Relaxed surfaces of Ta3Ge (P42/n)

Miller indices refer to the conventional cell with roughly a = 10.3 Å, c = 5.3 Å. A slab's termination, or an adsorbate's site, needn't be the most stable one. Unless it was free, the lattice is the bulk crystal's, which may come from another functional.

A (111) slab (24 Ge and 72 Ta atoms), relaxed in r2SCAN:
96
Lattice="11.5196 0 0 2.3913 11.2687 0 0 0 27.3776" pbc="T T F"
Ge 11.192 1.862 7.742
Ta 10.884 4.539 7.825
Ta 8.41 5.734 8.049
Ge 6.459 7.539 8.003
Ge 3.774 4.796 8.057
Ta 2.166 2.788 8.246
Ta 3.753 7.495 8.225
Ge 10.651 10.193 8.327
Ta 3.559 11.022 8.337
Ta 10.438 7.42 8.429
Ta 8.097 9.567 8.705
Ta 3.968 0.537 8.751
Ta 8.954 2.875 8.753
Ta 12.913 8.879 8.933
Ta 5.568 3.127 9.079
Ta 1.411 5.68 9.086
Ta 10.105 0.369 9.727
Ta 5.27 9.125 9.814
Ta 6.963 0.749 9.972
Ta 5.316 5.966 10.018
Ge 7.521 4.554 10.227
Ta 11.619 3.044 10.295
Ta 7.898 7.367 10.417
Ta 10.076 5.278 10.535
Ta 3.2 3.732 10.634
Ta 2.092 0.806 10.706
Ge 11.736 7.363 10.731
Ge 2.87 10.069 10.708
Ta 9.963 9.333 10.887
Ta 3.065 7.422 11.012
Ge 4.682 1.561 11.053
Ta 7.047 10.256 11.464
Ta 8.77 2.628 11.644
Ge 8.806 0.042 12.046
Ta 5.911 3.563 12.143
Ta 1.263 5.46 12.148
Ge 4.108 5.499 12.413
Ta 12.64 9.124 12.424
Ta 11.339 0.827 12.461
Ge 1.485 2.834 12.543
Ta 7.927 5.514 12.668
Ta 5.758 7.616 12.724
Ge 8.289 8.33 12.824
Ta 4.213 9.808 12.91
Ta 6.52 0.866 12.964
Ta 10.446 6.891 13.048
Ta 3.339 1.137 13.328
Ta 10.594 3.783 13.276
Ta 10.134 9.778 14.049
Ta 2.879 7.131 14.101
Ta 3.028 4.024 14.33
Ta 6.954 10.048 14.414
Ta 9.261 1.106 14.468
Ge 5.185 2.585 14.553
Ta 7.716 3.299 14.654
Ta 5.547 5.401 14.709
Ge 11.989 8.081 14.835
Ta 13.654 10.087 14.917
Ta 0.834 1.791 14.954
Ge 9.366 5.416 14.964
Ta 12.211 5.454 15.229
Ta 7.563 7.351 15.234
Ge 4.668 10.872 15.331
Ta 4.704 8.287 15.733
Ta 6.426 0.658 15.914
Ge 8.792 9.354 16.324
Ta 10.408 3.493 16.366
Ta 3.511 1.581 16.491
Ge 1.738 3.552 16.646
Ge 10.603 0.845 16.67
Ta 10.274 7.182 16.744
Ta 11.382 10.108 16.672
Ta 3.398 5.637 16.843
Ta 5.575 3.547 16.96
Ta 1.854 7.87 17.083
Ge 5.953 6.361 17.151
Ta 8.158 4.949 17.36
Ta 6.511 10.165 17.405
Ta 8.203 1.789 17.563
Ta 3.369 10.546 17.65
Ta 12.063 5.234 18.291
Ta 7.906 7.787 18.298
Ta 0.561 2.036 18.444
Ta 4.52 8.04 18.625
Ta 9.506 10.377 18.627
Ta 5.377 1.348 18.673
Ta 3.036 3.494 18.949
Ta 12.306 11.161 19.041
Ge 2.823 0.722 19.051
Ta 11.308 8.127 19.131
Ta 9.721 3.42 19.153
Ta 5.064 5.181 19.329
Ge 9.7 6.119 19.321
Ge 7.015 3.376 19.375
Ta 2.59 6.375 19.552
Ge 2.281 9.053 19.635

A (101) slab (24 Ge and 72 Ta atoms), relaxed in r2SCAN:
96
Lattice="10.2545 0 0 0 11.5196 0 0 0 28.7978" pbc="T T F"
Ge 7.436 7.598 7.435
Ge 4.697 0.058 8.113
Ta 8.345 10.052 8.203
Ge 0.49 11.268 8.249
Ta 2.532 1.571 8.306
Ta 3.351 4.593 8.326
Ta 0.456 3.546 8.489
Ta 5.419 8.927 8.549
Ta 5.72 2.428 8.712
Ta 6.023 5.718 8.758
Ta 9.185 6.13 8.819
Ta 0.706 8.382 8.838
Ge 7.957 3.847 8.859
Ta 8.79 1.381 9.305
Ta 2.662 10.249 9.391
Ta 3.45 7.343 9.547
Ta 6.657 11.353 9.995
Ta 7.603 8.307 10.087
Ge 2.243 3.263 10.29
Ta 1.525 5.76 10.354
Ta 4.098 1.36 10.582
Ta 9.709 10.233 10.638
Ta 0.994 1.052 10.724
Ta 4.493 4.562 10.792
Ge 9.828 7.433 11.014
Ta 9.796 3.562 11.077
Ge 5.56 6.907 11.128
Ta 7.828 5.584 11.311
Ta 4.711 9.407 11.281
Ta 6.839 2.774 11.353
Ta 1.716 8.651 11.835
Ge 2.838 11.066 11.991
Ge 7.425 10.01 12.133
Ta 8.551 0.921 12.36
Ta 3.451 6.806 12.718
Ta 2.4 3.947 12.787
Ta 5.533 0.14 12.867
Ge 4.668 2.661 12.92
Ta 0.394 5.942 13.047
Ge 0.483 2.132 13.17
Ta 5.747 4.991 13.317
Ta 9.237 8.478 13.354
Ta 6.148 8.138 13.46
Ta 0.627 10.825 13.486
Ta 8.703 3.768 13.82
Ge 7.988 6.281 13.94
Ta 2.747 1.201 14.082
Ta 3.585 9.734 14.15
Ta 6.67 2.223 14.648
Ta 7.507 10.755 14.716
Ge 2.266 5.676 14.858
Ta 1.552 8.189 14.978
Ta 9.628 1.132 15.312
Ta 4.107 3.819 15.338
Ta 1.018 3.479 15.444
Ta 4.507 6.966 15.481
Ge 9.771 9.824 15.628
Ta 9.86 6.015 15.75
Ta 4.721 0.297 15.93
Ge 5.586 9.296 15.878
Ta 7.854 8.009 16.011
Ta 6.803 5.151 16.08
Ta 1.704 11.036 16.438
Ge 2.829 1.947 16.665
Ge 7.416 0.891 16.806
Ta 8.538 3.306 16.963
Ta 3.416 9.183 17.445
Ta 5.543 2.55 17.517
Ta 2.427 6.373 17.487
Ge 4.695 5.05 17.67
Ta 0.459 8.395 17.721
Ge 0.427 4.524 17.784
Ta 5.761 7.395 18.006
Ta 9.26 10.905 18.074
Ta 0.546 1.724 18.16
Ta 6.157 10.597 18.216
Ta 8.73 6.197 18.444
Ge 8.011 8.694 18.508
Ta 2.652 3.65 18.711
Ta 3.597 0.604 18.803
Ta 6.805 4.613 19.251
Ta 7.593 1.707 19.406
Ta 1.464 10.576 19.493
Ge 2.298 8.11 19.939
Ta 9.548 3.575 19.96
Ta 1.069 5.827 19.979
Ta 4.232 6.239 20.04
Ta 4.535 9.528 20.085
Ta 4.835 3.03 20.249
Ta 9.799 8.411 20.309
Ge 9.764 0.689 20.549
Ta 6.903 7.363 20.471
Ta 7.722 10.385 20.492
Ta 1.91 1.905 20.595
Ge 5.558 0.379 20.684
Ge 2.818 4.359 21.363

A (301) slab (32 Ge and 96 Ta atoms), relaxed in r2SCAN:
128
Lattice="10.2545 0 0 0 18.7905 0 0 0 27.1027" pbc="T T F"
Ge 5.493 14.643 7.514
Ge 2.295 10.971 8.243
Ta 4.566 12.347 8.397
Ta 9.682 3.099 8.522
Ge 0.437 7.146 8.542
Ta 7.802 13.598 8.473
Ta 8.796 9.067 8.725
Ta 9.12 17.015 8.704
Ta 7.492 0.769 8.758
Ge 2.921 4.285 8.767
Ta 3.697 18.495 8.817
Ta 8.324 5.918 8.891
Ta 3.392 15.478 8.911
Ta 6.162 16.772 8.894
Ge 7.134 3.431 8.985
Ta 9.748 11.636 9.043
Ge 10.027 0.591 9.329
Ta 4.654 2.303 9.279
Ta 5.327 5.263 9.589
Ta 0.196 14.618 9.551
Ta 4.14 9.54 9.69
Ta 6.87 11.108 9.699
Ta 2.753 6.843 9.836
Ta 6.654 7.971 9.935
Ta 1.794 2.087 9.981
Ta 1.098 9.405 9.974
Ta 2.467 12.845 10.136
Ta 0.717 4.841 10.245
Ta 1.566 17.622 10.196
Ta 5.773 14.017 10.309
Ge 7.943 15.488 10.311
Ge 5.657 0.136 10.465
Ta 9.636 7.299 11.03
Ge 4.663 11.79 11.027
Ta 9.186 2.592 11.068
Ta 8.095 18.146 11.079
Ge 2.147 15.289 11.217
Ta 4.445 16.747 11.201
Ta 7.538 5.216 11.338
Ta 8.669 13.202 11.325
Ta 3.561 4.13 11.447
Ta 8.542 10.023 11.507
Ge 0.491 11.514 11.521
Ta 6.23 2.458 11.58
Ta 3.459 0.892 11.697
Ge 2.878 8.652 11.809
Ta 4.731 6.821 11.946
Ta 9.862 16.082 11.959
Ta 5.523 9.574 12.248
Ta 0.388 0.362 12.266
Ge 7.388 7.738 12.424
Ge 9.799 4.893 12.59
Ta 4.05 13.98 12.556
Ta 1.718 6.398 12.717
Ta 2.762 11.132 12.748
Ta 6.806 15.53 12.677
Ta 6.617 12.268 12.785
Ta 1.545 3.155 12.911
Ta 0.996 13.756 12.949
Ge 8.047 1.131 13.024
Ge 5.63 4.585 13.132
Ta 2.329 17.163 13.128
Ta 0.64 9.165 13.197
Ta 5.779 18.405 13.154
Ta 4.475 2.388 13.948
Ta 9.614 11.628 13.906
Ta 7.925 3.629 13.975
Ge 4.624 16.207 13.971
Ge 2.208 0.871 14.079
Ta 9.259 7.036 14.154
Ta 8.709 17.637 14.191
Ta 3.638 8.524 14.318
Ta 3.449 5.263 14.426
Ta 7.492 9.661 14.355
Ta 8.536 14.394 14.386
Ta 6.205 6.812 14.546
Ge 0.456 15.9 14.513
Ge 2.867 13.055 14.678
Ta 9.866 1.64 14.837
Ta 4.732 11.219 14.855
Ta 0.393 4.711 15.144
Ta 5.523 13.971 15.157
Ge 7.377 12.141 15.294
Ta 6.796 1.11 15.406
Ta 4.024 18.335 15.523
Ge 9.764 9.278 15.582
Ta 1.712 10.769 15.595
Ta 6.694 16.662 15.655
Ta 1.585 7.591 15.778
Ta 2.717 15.576 15.764
Ta 5.809 4.046 15.901
Ge 8.108 5.503 15.885
Ta 2.159 2.646 16.024
Ta 1.068 18.2 16.035
Ge 5.592 9.003 16.075
Ta 0.618 13.494 16.073
Ge 4.597 1.866 16.637
Ge 2.311 5.304 16.792
Ta 4.481 6.775 16.793
Ta 8.688 3.17 16.906
Ta 9.537 15.951 16.857
Ta 7.787 7.947 16.967
Ta 9.157 11.387 17.129
Ta 8.46 18.705 17.122
Ta 3.601 12.822 17.168
Ta 7.501 13.95 17.267
Ta 3.385 9.684 17.403
Ta 6.114 11.252 17.412
Ta 4.928 15.529 17.513
Ta 10.058 6.174 17.552
Ge 0.228 1.411 17.774
Ta 5.6 18.49 17.824
Ta 0.507 9.156 18.06
Ge 3.12 17.362 18.118
Ta 4.093 4.02 18.209
Ta 6.862 5.315 18.192
Ta 1.931 14.875 18.212
Ta 2.762 1.233 18.344
Ta 6.557 2.297 18.285
Ge 7.334 16.508 18.335
Ta 1.134 3.778 18.398
Ta 1.459 11.726 18.378
Ta 2.453 7.194 18.63
Ge 9.817 13.646 18.56
Ta 0.573 17.694 18.58
Ta 5.688 8.445 18.706
Ge 7.959 9.821 18.86
Ge 4.762 6.15 19.589

A (221) slab (32 Ge and 96 Ta atoms), relaxed in r2SCAN:
128
Lattice="14.502 0 0 7.251 12.758 0 0 0 28.4235" pbc="T T F"
Ta 8.56 11.956 7.771
Ge 13.156 11.787 7.904
Ge 20.501 11.915 8
Ta 15.689 12.366 8.037
Ta 18.015 10.852 8.266
Ta 11.132 0.679 8.453
Ge 1.625 1.502 8.866
Ta 15.29 9.929 8.944
Ta 9.518 9.693 8.987
Ge 8.933 1.971 9.158
Ta 6.329 1.316 9.326
Ta 6.653 9.633 9.273
Ta 12.189 9.715 9.305
Ta 10.951 12.531 9.288
Ta 13.546 1.52 9.48
Ta 3.752 2.652 9.747
Ge 12.912 7.185 9.877
Ge 5.48 7.391 10.021
Ta 3.425 5.743 10.191
Ta 8.126 7.218 10.279
Ta 18.022 9.228 10.299
Ta 7.969 11.91 10.321
Ta 15.816 3.691 10.445
Ta 15.546 7.469 10.47
Ta 13.757 11.724 10.616
Ta 19.477 11.944 10.635
Ta 16.738 12.239 10.624
Ta 8.446 4.043 10.679
Ta 10.942 2.233 10.941
Ge 5.934 3.468 10.91
Ge 13.229 3.646 11.016
Ta 11.04 5.151 11.154
Ta 10.727 7.983 11.257
Ge 8.524 9.559 11.347
Ge 15.753 9.943 11.482
Ta 10.75 11.017 11.544
Ta 2.264 1.207 11.756
Ta 13.293 9.13 11.846
Ta 7.979 1.545 11.871
Ta 4.987 1.128 11.994
Ta 5.992 9.332 11.981
Ta 6.312 5.85 12.084
Ta 13.742 1.251 12.189
Ge 16.128 5.675 12.24
Ta 13.506 6.059 12.22
Ta 3.701 4.039 12.349
Ge 8.944 6.01 12.391
Ta 18.271 7.138 12.534
Ta 17.936 10.301 12.952
Ta 8.186 11.49 13.143
Ge 12.812 11.49 13.092
Ta 10.797 0.684 13.209
Ge 20.071 11.739 13.243
Ta 15.198 3.463 13.301
Ta 15.72 8.074 13.391
Ta 15.441 11.77 13.356
Ta 6.514 3.307 13.544
Ta 9.561 3.669 13.477
Ta 12.246 3.542 13.586
Ta 8.439 8.266 13.617
Ta 11.006 6.498 13.897
Ge 5.964 7.592 14.016
Ta 11.049 9.46 14.062
Ge 1.271 1.118 14.213
Ge 13.231 7.914 14.21
Ge 8.538 1.44 14.408
Ta 10.704 12.33 14.362
Ta 3.496 2.534 14.527
Ta 6.063 0.765 14.807
Ta 16.758 5.489 14.838
Ta 4.941 5.363 14.947
Ta 7.988 5.724 14.879
Ta 13.284 0.958 15.033
Ta 13.806 5.569 15.122
Ta 6.312 10.02 15.068
Ta 18.208 8.348 15.215
Ge 16.184 10.05 15.18
Ge 8.941 10.3 15.332
Ta 13.567 10.3 15.281
Ta 18.319 11.489 15.471
Ta 10.733 1.894 15.889
Ge 5.558 3.021 16.032
Ta 10.801 4.993 16.075
Ta 15.498 2.973 16.203
Ge 12.876 3.357 16.183
Ta 15.262 7.78 16.235
Ta 8.19 3.182 16.34
Ta 9.515 7.904 16.429
Ta 15.761 12.458 16.443
Ta 6.523 7.487 16.553
Ta 8.46 12.66 16.578
Ta 12.238 7.825 16.667
Ta 11.003 10.772 16.879
Ge 20.502 11.846 16.942
Ge 13.229 12.23 17.076
Ta 3.775 1.049 17.167
Ta 3.462 3.881 17.269
Ge 15.775 5.386 17.408
Ge 8.568 5.564 17.514
Ta 18.062 6.798 17.483
Ta 6.056 4.989 17.744
Ta 19.517 9.551 17.8
Ta 16.778 9.845 17.789
Ta 7.996 10.066 17.808
Ta 13.458 1.563 17.954
Ta 13.188 5.34 17.978
Ta 6.376 1.814 18.145
Ta 13.784 9.88 18.103
Ta 18.233 12.561 18.125
Ta 11.077 3.288 18.232
Ge 9.022 1.64 18.403
Ge 1.59 1.846 18.546
Ta 10.75 6.379 18.676
Ta 15.458 7.511 18.944
Ta 8.173 7.716 19.098
Ta 10.802 9.259 19.135
Ta 9.564 12.075 19.119
Ta 15.1 12.157 19.15
Ge 5.569 7.061 19.266
Ta 12.235 12.096 19.436
Ta 20.965 11.86 19.479
Ge 12.877 7.529 19.558
Ta 17.872 8.353 19.97
Ta 18.24 10.938 20.158
Ta 6.064 9.424 20.386
Ge 15.754 9.874 20.424
Ge 8.597 10.002 20.52
Ta 13.193 9.834 20.653

A (211) slab (24 Ge and 72 Ta atoms), relaxed in r2SCAN with the first 40 atoms held:
96
Lattice="11.5196 0 0 -4.7827 13.8733 0 0 0 25.745" pbc="T T F"
Ta 2.448 8.4 10.784
Ge 6.234 0.787 10.903
Ta 10.441 1.671 11.013
Ta 6.395 9.503 11.021
Ta 0.641 6.484 11.279
Ta -0.095 12.526 11.271
Ge 4.849 7.368 11.388
Ta 3.851 13.629 11.507
Ta 1.825 0.886 11.719
Ta -0.429 9.497 11.78
Ge 8.005 5.411 11.905
Ta 7.563 2.769 12.009
Ta 2.246 11.165 12.256
Ge 5.089 11.465 12.346
Ta -1.195 4.324 12.36
Ge -2.952 9.086 12.398
Ta -2.606 11.664 12.43
Ta 4.55 2.094 12.506
Ta 1.974 3.951 12.54
Ta 5.473 4.823 12.534
Ta 3.218 6.479 13.211
Ta 6.717 7.351 13.205
Ta 4.141 9.208 13.239
Ge 0.124 2.216 13.347
Ta 6.514 13.511 13.315
Ta -1.634 6.978 13.385
Ge -1.181 13.71 13.399
Ta 6.445 0.136 13.489
Ta 1.128 8.533 13.736
Ge 0.686 5.89 13.84
Ta 9.121 1.805 13.965
Ta 6.866 10.415 14.026
Ta 0.057 11.546 14.238
Ge 3.842 3.934 14.357
Ta 8.05 4.818 14.466
Ta 4.003 12.649 14.474
Ta 2.296 1.799 14.724
Ta -1.75 9.63 14.732
Ge 2.457 10.515 14.842
Ta 6.243 2.902 14.961
Ge 3.835 11.624 7.336
Ta -3.707 12.503 7.829
Ta 2.52 9.417 7.975
Ge 10.41 2.361 8.338
Ta 6.133 10.566 8.286
Ta 1.918 6.741 8.546
Ta -0.551 11.65 8.453
Ge 7.353 8.24 8.694
Ta 5.102 13.571 8.661
Ge -0.653 5.97 8.796
Ta 4.604 7.94 8.823
Ta 1.071 1.031 9.005
Ta -0.124 8.531 9.048
Ta 2.16 12.852 9.036
Ta 4.417 0.596 9.099
Ta 7.963 1.669 9.176
Ta 9.024 4.219 9.751
Ta -2.653 10.291 9.796
Ta 5.705 3.272 9.88
Ta 0.599 3.807 9.946
Ta 6.517 6.003 9.896
Ge 3.033 2.764 9.954
Ge 1.245 10.581 9.952
Ta 4.021 10.859 10.044
Ge -2.291 12.897 9.969
Ta 3.436 5.401 10.345
Ta -2.345 7.274 10.453
Ta 6.708 12.525 10.567
Ta -2.799 12.65 15.178
Ta -0.483 4.028 15.292
Ta 5.255 5.9 15.4
Ta 4.67 0.443 15.701
Ge 7.446 0.721 15.793
Ta 2.174 5.299 15.849
Ta 8.092 7.494 15.799
Ge 5.658 8.537 15.791
Ge 6.2 12.278 15.776
Ta -0.175 1.011 15.949
Ta 2.986 8.03 15.865
Ta -0.333 7.083 15.994
Ta 0.728 9.632 16.569
Ta 4.274 10.706 16.646
Ta 8.815 2.771 16.697
Ta 7.62 10.271 16.74
Ta 1.749 12.323 16.709
Ta 4.087 3.362 16.921
Ge 9.344 5.331 16.949
Ge 1.339 3.061 17.051
Ta -1.193 11.604 17.084
Ta 6.773 4.561 17.199
Ta 4.459 13.525 17.292
Ge -1.719 8.941 17.407
Ta 2.558 0.735 17.459
Ta 6.171 1.885 17.77
Ta -3.904 12.672 17.916
Ge 0.073 13.551 18.409

A (111) slab (24 Ge and 72 Ta atoms), relaxed in r2SCAN:
96
Lattice="11.5196 0 0 2.3913 11.2687 0 0 0 26.8146" pbc="T T F"
Ta 1.004 2.502 7.694
Ge 10.011 6.322 7.732
Ta 7.664 10.683 7.722
Ge 2.866 0.646 7.9
Ta 9.548 2.667 7.926
Ta 7.891 7.843 7.923
Ta 2.485 4.932 8.09
Ta 10.148 9.24 8.11
Ge 2.542 9.293 8.085
Ge 7.019 3.425 8.24
Ta 4.447 2.81 8.328
Ta 12.482 7.15 8.377
Ta 5.542 5.634 8.463
Ta 5.536 9.324 8.653
Ta 12.301 11.238 8.729
Ta 6.956 0.87 9.115
Ta 11.23 4.469 9.282
Ta 8.234 5.396 9.614
Ta 3.648 7.408 9.658
Ge 11.277 1.856 9.857
Ta 3.6 10.918 9.9
Ta 2.265 2.72 10.103
Ge 6.497 7.388 10.094
Ge 3.876 4.774 10.247
Ta 10.271 7.401 10.25
Ta 4.163 0.425 10.366
Ta 8.108 9.505 10.408
Ta 8.933 2.742 10.544
Ge 10.618 10.212 10.489
Ta 12.829 8.845 10.565
Ta 5.798 3.066 10.747
Ta 1.463 5.691 10.919
Ta 10.093 0.392 11.736
Ta 5.275 9.053 11.69
Ta 6.959 0.723 12.001
Ta 5.445 5.924 11.985
Ge 7.61 4.503 12.075
Ta 11.667 3.063 12.19
Ta 10.116 5.24 12.265
Ta 7.946 7.345 12.343
Ge 2.877 10.004 12.365
Ta 2.091 0.773 12.486
Ge 11.732 7.354 12.513
Ta 3.144 3.787 12.616
Ge 4.622 1.59 12.732
Ta 3.087 7.365 12.797
Ta 9.966 9.331 12.888
Ta 7.062 10.274 13.295
Ta 8.803 2.578 13.519
Ta 5.899 3.521 13.927
Ta 1.259 5.487 14.018
Ge 11.243 11.261 14.083
Ta 12.721 9.064 14.199
Ta 11.383 0.81 14.329
Ge 4.133 5.498 14.301
Ge 1.468 2.848 14.45
Ta 7.92 5.507 14.471
Ta 5.749 7.612 14.55
Ta 4.198 9.789 14.624
Ge 8.255 8.349 14.74
Ta 6.515 0.86 14.814
Ta 10.42 6.928 14.829
Ta 3.381 1.191 15.078
Ta 10.59 3.799 15.124
Ta 2.883 7.161 15.896
Ta 10.067 9.786 16.068
Ta 3.036 4.007 16.249
Ge 5.247 2.64 16.326
Ta 6.932 10.11 16.271
Ta 9.31 1.158 16.449
Ta 7.757 3.347 16.406
Ta 5.594 5.451 16.565
Ge 11.989 8.078 16.568
Ge 9.368 5.464 16.721
Ta 13.6 10.131 16.711
Ta 0.745 1.934 16.914
Ge 4.589 10.995 16.958
Ta 12.217 5.444 17.157
Ta 7.632 7.455 17.201
Ta 4.635 8.383 17.533
Ta 6.518 0.713 17.7
Ta 3.564 1.614 18.086
Ta 10.329 3.528 18.161
Ta 3.383 5.702 18.438
Ta 10.323 7.217 18.352
Ta 11.418 10.042 18.487
Ge 8.847 9.427 18.574
Ge 1.803 3.558 18.73
Ta 5.718 3.612 18.704
Ta 1.861 7.92 18.725
Ge 10.608 0.937 18.915
Ta 7.974 5.008 18.891
Ta 6.317 10.185 18.888
Ta 8.202 2.168 19.093
Ge 5.854 6.53 19.083
Ta 3.342 10.35 19.12

A (130) slab (32 Ge and 96 Ta atoms), relaxed in r2SCAN:
128
Lattice="5.2486 0 0 0 32.4275 0 0 0 28.1985" pbc="T T F"
Ta 3.781 24.646 7.739
Ta 1.202 23.273 7.946
Ta 3.816 3.974 8.346
Ta 1.443 20.347 8.273
Ge 0.152 1.886 8.377
Ge 5.166 18.123 8.352
Ta 2.74 1.457 8.554
Ta 2.564 17.661 8.58
Ta 3.739 22.171 8.73
Ge 2.765 26.983 8.704
Ge 2.51 10.762 8.773
Ta 4.111 12.834 8.875
Ta 1.749 6.073 8.963
Ta 1.127 29.028 9.037
Ge 2.849 15.143 9.111
Ta 0.216 15.585 9.122
Ge 2.384 31.383 9.108
Ta 5.018 31.802 9.134
Ta 0.079 26.468 9.364
Ta 5.187 10.419 9.567
Ge 5.17 7.823 9.681
Ta 1.42 3.715 9.983
Ta 1.445 13.123 10.007
Ta 3.803 19.886 9.978
Ge 5.089 24.001 10.022
Ta 3.817 29.368 9.984
Ta 2.562 8.438 10.116
Ta 2.47 24.596 10.156
Ta 4.105 5.5 10.405
Ta 1.159 21.712 10.436
Ta 3.999 2.359 10.738
Ta 1.243 18.544 10.733
Ta 1.228 0.846 10.99
Ta 4.023 17.015 10.993
Ta 4.105 13.945 11.334
Ta 2.517 27.325 11.433
Ta 1.176 30.24 11.376
Ta 2.819 11.091 11.467
Ta 1.358 6.38 11.729
Ta 1.518 15.713 11.712
Ge 5.156 27.868 11.666
Ta 3.731 31.951 11.723
Ta 3.875 22.522 11.826
Ge 0.211 11.626 11.851
Ta 5.128 9.055 12.18
Ta 0.144 25.341 12.244
Ge 2.772 4.218 12.256
Ge 2.474 20.386 12.257
Ta 0.149 3.912 12.724
Ge 2.478 8.795 12.725
Ta 5.115 20.086 12.74
Ge 2.802 25.022 12.725
Ge 5.062 1.344 13.132
Ge 0.188 17.525 13.136
Ta 3.849 6.65 13.212
Ta 1.485 13.44 13.196
Ta 1.395 22.891 13.222
Ta 3.797 29.637 13.157
Ta 2.454 1.856 13.395
Ta 2.794 18.043 13.405
Ta 4.121 15.242 13.634
Ta 1.125 31.492 13.676
Ta 4.012 12.042 13.948
Ta 1.258 28.299 13.888
Ta 1.258 10.614 14.31
Ta 4.012 26.871 14.251
Ta 1.125 7.421 14.522
Ta 4.121 23.671 14.564
Ta 2.454 4.629 14.804
Ta 2.794 20.87 14.793
Ta 3.797 9.276 15.041
Ta 1.395 16.022 14.977
Ta 1.485 25.473 15.002
Ta 3.849 32.263 14.987
Ge 5.062 5.141 15.066
Ge 0.188 21.388 15.062
Ta 0.149 2.574 15.474
Ge 2.802 13.891 15.474
Ta 5.115 18.827 15.458
Ge 2.478 30.118 15.473
Ge 2.772 2.268 15.943
Ge 2.474 18.527 15.941
Ta 0.144 13.572 15.954
Ta 5.128 29.858 16.019
Ge 0.211 27.287 16.347
Ta 3.875 16.391 16.373
Ta 1.358 0.105 16.47
Ta 3.731 6.962 16.476
Ge 5.156 11.045 16.533
Ta 1.518 23.2 16.486
Ta 2.819 27.822 16.732
Ta 1.176 8.673 16.822
Ta 2.517 11.588 16.765
Ta 4.105 24.968 16.865
Ta 1.228 5.64 17.208
Ta 4.023 21.898 17.205
Ta 3.999 4.126 17.46
Ta 1.243 20.369 17.466
Ta 4.105 0.985 17.793
Ta 1.159 17.201 17.762
Ta 2.47 14.317 18.043
Ta 2.562 30.475 18.083
Ta 1.42 2.771 18.216
Ta 3.817 9.545 18.214
Ge 5.089 14.912 18.176
Ta 3.803 19.027 18.221
Ta 1.445 25.79 18.192
Ge 5.17 31.09 18.517
Ta 5.187 28.494 18.631
Ta 0.079 12.445 18.835
Ta 5.018 7.111 19.065
Ge 2.384 7.53 19.09
Ta 0.216 23.328 19.076
Ge 2.849 23.77 19.087
Ta 1.749 0.412 19.235
Ta 1.127 9.885 19.162
Ta 4.111 26.079 19.324
Ge 2.51 28.151 19.426
Ge 2.765 11.93 19.495
Ta 3.739 16.742 19.469
Ta 2.74 5.029 19.645
Ta 2.564 21.252 19.618
Ge 0.152 4.6 19.822
Ge 5.166 20.79 19.846
Ta 3.816 2.511 19.853
Ta 1.443 18.566 19.925
Ta 1.202 15.64 20.252
Ta 3.781 14.267 20.46
